Relaxed crystal structures

LaOsGe2 (P21/m), relaxed in r2SCAN:
{"group": "P2_1/m", "cell": {"a": 4.553, "b": 4.446, "c": 8.507, "beta": 103.9}, "sites": [["La", "2e", 0.1139, 0.25, 0.2082], ["Os", "2e", 0.3824, 0.25, 0.614], ["Ge", "2e", 0.4452, 0.25, 0.9054], ["Ge", "2e", 0.8185, 0.25, 0.4979]]}

LaIrGe2 (Cmcm), relaxed in r2SCAN:
{"group": "Cmcm", "cell": {"a": 4.399, "b": 17.25, "c": 4.397}, "sites": [["La", "4c", 0, 0.109, 0.25], ["Ir", "4c", 0, 0.3201, 0.25], ["Ge", "4c", 0, 0.4598, 0.25], ["Ge", "4c", 0, 0.7497, 0.25]]}

ThIrGe2 (Cmcm), relaxed in r2SCAN:
{"group": "Cmcm", "cell": {"a": 4.284, "b": 17.073, "c": 4.4}, "sites": [["Th", "4c", 0, 0.1095, 0.25], ["Ir", "4c", 0, 0.3227, 0.25], ["Ge", "4c", 0, 0.4643, 0.25], ["Ge", "4c", 0, 0.7493, 0.25]]}

ThIrGe2 (Immm), relaxed in r2SCAN:
{"group": "Immm", "cell": {"a": 4.423, "b": 8.872, "c": 16.323}, "sites": [["Th", "4i", 0, 0, 0.2922], ["Th", "4h", 0, 0.2399, 0.5], ["Ir", "8l", 0, 0.2471, 0.147], ["Ge", "4i", 0, 0, 0.0751], ["Ge", "4j", 0.5, 0, 0.4243], ["Ge", "8l", 0, 0.3449, 0.3024]]}

ThOsGe2 (Immm), relaxed in r2SCAN:
{"group": "Immm", "cell": {"a": 4.378, "b": 9.078, "c": 16.195}, "sites": [["Th", "4i", 0, 0, 0.289], ["Th", "4h", 0, 0.2455, 0.5], ["Os", "8l", 0, 0.2478, 0.1428], ["Ge", "4i", 0, 0, 0.0778], ["Ge", "4j", 0.5, 0, 0.4226], ["Ge", "8l", 0, 0.3398, 0.301]]}

YPtGe2 (Immm), relaxed in PBEsol:
{"group": "Immm", "cell": {"a": 4.299, "b": 8.67, "c": 16.254}, "sites": [["Y", "4i", 0, 0, 0.2984], ["Y", "4h", 0, 0.2381, 0.5], ["Pt", "8l", 0, 0.2494, 0.1483], ["Ge", "4i", 0, 0, 0.0741], ["Ge", "4j", 0.5, 0, 0.4258], ["Ge", "8l", 0, 0.35, 0.3]]}

LuIrGe2 (Immm), relaxed in r2SCAN:
{"group": "Immm", "cell": {"a": 4.195, "b": 8.774, "c": 16.02}, "sites": [["Lu", "4i", 0, 0, 0.2954], ["Lu", "4h", 0, 0.2416, 0.5], ["Ir", "8l", 0, 0.2495, 0.1446], ["Ge", "4i", 0, 0, 0.0766], ["Ge", "4j", 0.5, 0, 0.424], ["Ge", "8l", 0, 0.3474, 0.2973]]}

ThCoGe2 (Cmcm), relaxed in PBEsol:
{"group": "Cmcm", "cell": {"a": 4.14, "b": 16.569, "c": 4.198}, "sites": [["Th", "4c", 0, 0.1096, 0.25], ["Co", "4c", 0, 0.3199, 0.25], ["Ge", "4c", 0, 0.4575, 0.25], ["Ge", "4c", 0, 0.7501, 0.25]]}

ThRuGe2 (P21/m), relaxed in r2SCAN:
{"group": "P2_1/m", "cell": {"a": 4.5, "b": 4.364, "c": 8.414, "beta": 104.12}, "sites": [["Th", "2e", 0.1185, 0.25, 0.2058], ["Ru", "2e", 0.3885, 0.25, 0.6135], ["Ge", "2e", 0.4172, 0.25, 0.9091], ["Ge", "2e", 0.8242, 0.25, 0.5017]]}

ThRuGe2 (Pnma), relaxed in PBEsol:
{"group": "Pnma", "cell": {"a": 6.858, "b": 4.339, "c": 10.36}, "sites": [["Th", "4c", 0.3172, 0.25, 0.3716], ["Ru", "4c", 0.5093, 0.25, 0.8903], ["Ge", "4c", 0.8695, 0.25, 0.8253], ["Ge", "4c", 0.3067, 0.25, 0.0801]]}

NdIrGe2 (Immm), relaxed in PBEsol:
{"group": "Immm", "cell": {"a": 4.347, "b": 8.903, "c": 16.06}, "sites": [["Nd", "4i", 0, 0, 0.2934], ["Nd", "4h", 0, 0.2399, 0.5], ["Ir", "8l", 0, 0.248, 0.1464], ["Ge", "4i", 0, 0, 0.079], ["Ge", "4j", 0.5, 0, 0.4226], ["Ge", "8l", 0, 0.3452, 0.301]]}

NdIrGe2 (Immm), relaxed in r2SCAN:
{"group": "Immm", "cell": {"a": 4.389, "b": 8.947, "c": 16.196}, "sites": [["Nd", "4i", 0, 0, 0.2928], ["Nd", "4h", 0, 0.2427, 0.5], ["Ir", "8l", 0, 0.2471, 0.1465], ["Ge", "4i", 0, 0, 0.0781], ["Ge", "4j", 0.5, 0, 0.4227], ["Ge", "8l", 0, 0.3443, 0.3009]]}

LaIrGe2 (Immm), relaxed in PBEsol:
{"group": "Immm", "cell": {"a": 4.428, "b": 8.97, "c": 16.116}, "sites": [["La", "4i", 0, 0, 0.2918], ["La", "4h", 0, 0.2414, 0.5], ["Ir", "8l", 0, 0.2475, 0.1467], ["Ge", "4i", 0, 0, 0.079], ["Ge", "4j", 0.5, 0, 0.4223], ["Ge", "8l", 0, 0.3449, 0.3024]]}

PrIrGe2 (Immm), relaxed in r2SCAN:
{"group": "Immm", "cell": {"a": 4.413, "b": 8.973, "c": 16.237}, "sites": [["Pr", "4i", 0, 0, 0.2927], ["Pr", "4h", 0, 0.243, 0.5], ["Ir", "8l", 0, 0.2468, 0.1467], ["Ge", "4i", 0, 0, 0.0783], ["Ge", "4j", 0.5, 0, 0.4226], ["Ge", "8l", 0, 0.344, 0.3012]]}
